Relaxed structures from a DFT study of RuO(Me-amd) adsorbed on Ru(10-11)

They can include metastable forms and reference structures, such as a clean host or a free molecule. Learned potentials proposed many of the starting structures, and made any amorphous part.

A slab (C4H9N2ORu57), relaxed in rev-vdW-DF2 with the first 28 atoms held:
73
Lattice="9.7555 0 0 -4.8777 9.4871 0 0 0 25" pbc="T T F"
Ru 3.493 0 6
Ru 8.371 1.355 6
Ru 3.493 2.711 6
Ru -1.385 4.066 6
Ru 3.493 5.421 6
Ru -1.385 6.777 6
Ru 3.493 8.132 6
Ru 0.866 0 6.343
Ru 5.743 1.355 6.343
Ru 0.866 2.711 6.343
Ru 5.744 4.066 6.343
Ru 0.866 5.421 6.343
Ru 5.744 6.777 6.343
Ru 0.866 8.132 6.343
Ru 7.241 0 8.058
Ru 2.363 1.355 8.058
Ru 7.241 2.711 8.058
Ru 2.363 4.066 8.058
Ru -2.515 5.421 8.058
Ru 2.363 6.777 8.058
Ru -2.515 8.132 8.058
Ru 4.614 0 8.401
Ru -0.264 1.355 8.401
Ru 4.614 2.711 8.401
Ru -0.264 4.066 8.401
Ru 4.614 5.421 8.401
Ru -0.264 6.777 8.401
Ru 4.614 8.132 8.401
Ru 1.218 0.017 10.14
Ru 6.119 1.348 10.12
Ru 6.109 4.069 10.135
Ru 6.111 6.79 10.124
Ru 1.215 8.133 10.135
Ru 1.249 2.719 10.174
Ru 1.242 5.424 10.178
Ru 8.353 0.009 10.494
Ru 3.488 1.362 10.475
Ru 8.339 2.719 10.503
Ru 3.501 4.072 10.488
Ru -1.411 5.414 10.495
Ru 3.479 6.779 10.484
Ru -1.402 8.139 10.48
Ru 0.159 1.372 12.138
Ru 5.008 2.579 12.141
Ru 0.106 4.067 12.139
Ru 0.137 6.766 12.143
Ru 5.018 8.147 12.13
Ru 0.147 9.486 12.124
Ru 5.014 5.564 12.171
Ru 2.344 0.008 12.418
Ru -2.503 6.829 12.414
Ru 2.336 8.117 12.407
Ru 7.282 1.347 12.512
Ru 2.338 2.652 12.534
Ru 7.258 4.077 12.522
Ru 2.342 5.5 12.53
O 2.884 4.078 13.875
Ru 4.856 3.996 13.989
N 7.286 1.546 14.598
N 6.897 3.875 14.636
H 3.03 9.034 14.675
H -2.482 5.939 14.796
C 7.444 0.289 15.341
C 7.061 2.639 15.286
C -2.416 5.045 15.433
H -1.366 4.923 15.746
H 1.587 9.385 15.665
H 8.105 0.408 16.214
H 6.707 5.225 16.319
C 6.971 2.607 16.792
H 6.489 1.684 17.134
H 6.392 3.453 17.174
H 7.973 2.651 17.25

A slab (C4H9N2ORu57), relaxed in rev-vdW-DF2 with the first 28 atoms held:
73
Lattice="9.7555 0 0 -4.8777 9.4871 0 0 0 25" pbc="T T F"
Ru 3.493 0 6
Ru 8.371 1.355 6
Ru 3.493 2.711 6
Ru -1.385 4.066 6
Ru 3.493 5.421 6
Ru -1.385 6.777 6
Ru 3.493 8.132 6
Ru 0.866 0 6.343
Ru 5.743 1.355 6.343
Ru 0.866 2.711 6.343
Ru 5.744 4.066 6.343
Ru 0.866 5.421 6.343
Ru 5.744 6.777 6.343
Ru 0.866 8.132 6.343
Ru 7.241 0 8.058
Ru 2.363 1.355 8.058
Ru 7.241 2.711 8.058
Ru 2.363 4.066 8.058
Ru -2.515 5.421 8.058
Ru 2.363 6.777 8.058
Ru -2.515 8.132 8.058
Ru 4.614 0 8.401
Ru -0.264 1.355 8.401
Ru 4.614 2.711 8.401
Ru -0.264 4.066 8.401
Ru 4.614 5.421 8.401
Ru -0.264 6.777 8.401
Ru 4.614 8.132 8.401
Ru 6.109 1.355 10.145
Ru 6.103 4.081 10.133
Ru 1.198 5.418 10.143
Ru 6.086 6.79 10.141
Ru 1.228 8.139 10.122
Ru 1.234 2.724 10.153
Ru -3.646 9.474 10.164
Ru 3.48 4.084 10.447
Ru 8.355 0.004 10.483
Ru 3.478 1.359 10.475
Ru -1.38 2.71 10.512
Ru -1.39 5.398 10.521
Ru 3.456 6.778 10.482
Ru -1.398 8.116 10.465
Ru 0.119 1.343 12.147
Ru 4.996 5.442 12.128
Ru 0.106 6.8 12.145
Ru 4.976 8.109 12.145
Ru 5 2.783 12.201
Ru 0.064 9.414 12.164
Ru 0.14 4.018 12.252
Ru 7.225 4.138 12.418
Ru 2.347 5.488 12.393
Ru -2.562 6.792 12.421
Ru 2.325 8.138 12.412
Ru 7.166 1.36 12.492
Ru 2.423 2.841 12.453
Ru -2.536 9.421 12.559
O 5.769 1.987 13.904
Ru 3.869 1.351 13.986
N 1.083 3.053 13.98
C 0.687 1.658 14.191
N 1.884 0.786 14.413
H 8.511 2.197 14.948
H 1.83 4.803 14.898
H 8.89 0.477 15.163
C -0.44 1.488 15.196
C 1.398 3.831 15.188
H -3.935 8.64 15.428
H -2.164 8.696 15.536
C -3.071 9.315 15.536
H 2.132 3.292 15.815
H 0.484 4.024 15.774
H -0.11 1.696 16.231
H 1.734 0.36 16.5

A slab (C4H9N2ORu57), relaxed in rev-vdW-DF2 with the first 28 atoms held:
73
Lattice="9.7555 0 0 -4.8777 9.4871 0 0 0 25" pbc="T T F"
Ru 3.493 0 6
Ru 8.371 1.355 6
Ru 3.493 2.711 6
Ru -1.385 4.066 6
Ru 3.493 5.421 6
Ru -1.385 6.777 6
Ru 3.493 8.132 6
Ru 0.866 0 6.343
Ru 5.743 1.355 6.343
Ru 0.866 2.711 6.343
Ru 5.744 4.066 6.343
Ru 0.866 5.421 6.343
Ru 5.744 6.777 6.343
Ru 0.866 8.132 6.343
Ru 7.241 0 8.058
Ru 2.363 1.355 8.058
Ru 7.241 2.711 8.058
Ru 2.363 4.066 8.058
Ru -2.515 5.421 8.058
Ru 2.363 6.777 8.058
Ru -2.515 8.132 8.058
Ru 4.614 0 8.401
Ru -0.264 1.355 8.401
Ru 4.614 2.711 8.401
Ru -0.264 4.066 8.401
Ru 4.614 5.421 8.401
Ru -0.264 6.777 8.401
Ru 4.614 8.132 8.401
Ru 1.23 0.003 10.126
Ru 6.095 1.365 10.13
Ru 1.227 5.436 10.144
Ru 6.101 6.781 10.14
Ru 1.226 8.148 10.124
Ru 1.23 2.718 10.153
Ru 6.134 4.072 10.152
Ru 8.347 0.036 10.503
Ru 3.483 1.36 10.471
Ru 8.352 2.715 10.515
Ru 3.48 4.072 10.457
Ru -1.39 5.425 10.5
Ru 3.463 6.795 10.47
Ru -1.397 8.112 10.485
Ru 4.977 0.004 12.135
Ru 5.063 2.721 12.122
Ru 4.988 5.421 12.112
Ru 4.998 8.149 12.135
Ru 0.151 1.378 12.192
Ru 0.201 4.088 12.22
Ru 0.086 6.741 12.251
Ru 2.337 0.008 12.407
Ru 2.43 2.69 12.428
Ru 2.423 5.455 12.419
Ru 2.319 8.112 12.397
Ru -2.568 6.87 12.483
Ru 7.211 1.262 12.574
Ru 7.253 4.112 12.562
N -2.048 5.599 13.991
Ru -0.991 2.68 14.076
C -0.612 5.79 14.171
N 0.034 4.474 14.284
O 7.659 1.246 14.47
H 1.985 5.205 14.797
H 1.715 3.448 15.032
H 5.873 5.284 14.974
C 1.242 4.437 15.119
H -0.857 7.707 15.123
C 6.911 5.528 15.233
H 0.791 7.083 15.234
C -0.267 6.793 15.27
H -2.827 6.488 15.773
H 7.312 4.732 15.889
H 0.996 4.63 16.177
H -0.482 6.385 16.276

A slab (C4H9N2ORu57), relaxed in rev-vdW-DF2 with the first 28 atoms held:
73
Lattice="9.7555 0 0 -4.8777 9.4871 0 0 0 25" pbc="T T F"
Ru 3.493 0 6
Ru 8.371 1.355 6
Ru 3.493 2.711 6
Ru -1.385 4.066 6
Ru 3.493 5.421 6
Ru -1.385 6.777 6
Ru 3.493 8.132 6
Ru 0.866 0 6.343
Ru 5.743 1.355 6.343
Ru 0.866 2.711 6.343
Ru 5.744 4.066 6.343
Ru 0.866 5.421 6.343
Ru 5.744 6.777 6.343
Ru 0.866 8.132 6.343
Ru 7.241 0 8.058
Ru 2.363 1.355 8.058
Ru 7.241 2.711 8.058
Ru 2.363 4.066 8.058
Ru -2.515 5.421 8.058
Ru 2.363 6.777 8.058
Ru -2.515 8.132 8.058
Ru 4.614 0 8.401
Ru -0.264 1.355 8.401
Ru 4.614 2.711 8.401
Ru -0.264 4.066 8.401
Ru 4.614 5.421 8.401
Ru -0.264 6.777 8.401
Ru 4.614 8.132 8.401
Ru 1.25 0.001 10.141
Ru 1.232 5.442 10.105
Ru 6.091 6.763 10.135
Ru 1.223 8.156 10.136
Ru 6.12 1.357 10.168
Ru 1.222 2.716 10.17
Ru 6.101 4.066 10.168
Ru 8.373 0.016 10.485
Ru 3.468 1.349 10.468
Ru -1.383 2.693 10.495
Ru 3.46 4.078 10.48
Ru -1.406 5.433 10.454
Ru 3.459 6.785 10.478
Ru -1.408 8.108 10.463
Ru 5 0.006 12.123
Ru 4.924 2.702 12.126
Ru 0.067 4.2 12.145
Ru 4.975 5.419 12.141
Ru 0.125 6.803 12.119
Ru 4.998 8.09 12.099
Ru 0.148 1.222 12.281
Ru 2.327 5.487 12.402
Ru -2.552 6.731 12.409
Ru 2.316 8.167 12.413
Ru -2.479 9.437 12.454
Ru 7.22 1.369 12.58
Ru 2.303 2.81 12.591
Ru 7.178 4.111 12.558
N 1.247 0.592 14.021
Ru -0.809 2.839 13.968
O 6.991 2.755 14.073
C 2.01 1.736 14.437
N 1.242 2.919 14.472
H 4.94 8.459 14.676
H 1.111 4.909 15.126
C -4.204 9.267 15.106
H 3.624 0.564 15.212
C 3.113 1.508 15.444
H 3.868 2.304 15.404
C 1.637 3.986 15.41
H 2.72 4.18 15.378
H 0.026 0.408 15.745
H -3.406 8.816 15.718
H 1.349 3.706 16.438
H 2.714 1.457 16.474
